Relaxed crystal structures

Sc2Zr3C4 (C2/m), relaxed in r2SCAN:
{"group": "C2/m", "cell": {"a": 11.087, "b": 3.333, "c": 8.25, "beta": 120.56}, "sites": [["Sc", "4i", 0.3881, 0, 0.6112], ["Zr", "2a", 0, 0, 0], ["Zr", "4i", 0.2039, 0, 0.8094], ["C", "4i", 0.2059, 0, 0.301], ["C", "4i", 0.3988, 0, 0.0995]]}

Sc2Zr3C4 (C2/m), relaxed in PBEsol:
{"group": "C2/m", "cell": {"a": 10.982, "b": 3.297, "c": 8.178, "beta": 120.52}, "sites": [["Sc", "4i", 0.389, 0, 0.6102], ["Zr", "2a", 0, 0, 0], ["Zr", "4i", 0.2035, 0, 0.8087], ["C", "4i", 0.2057, 0, 0.3013], ["C", "4i", 0.3991, 0, 0.0997]]}

Zr2C (Fd-3m), relaxed in r2SCAN:
{"group": "Fd-3m", "origin": 2, "cell": {"a": 9.428}, "sites": [["Zr", "32e", 0.2432, 0.2432, 0.2432], ["C", "16c", 0, 0, 0]]}
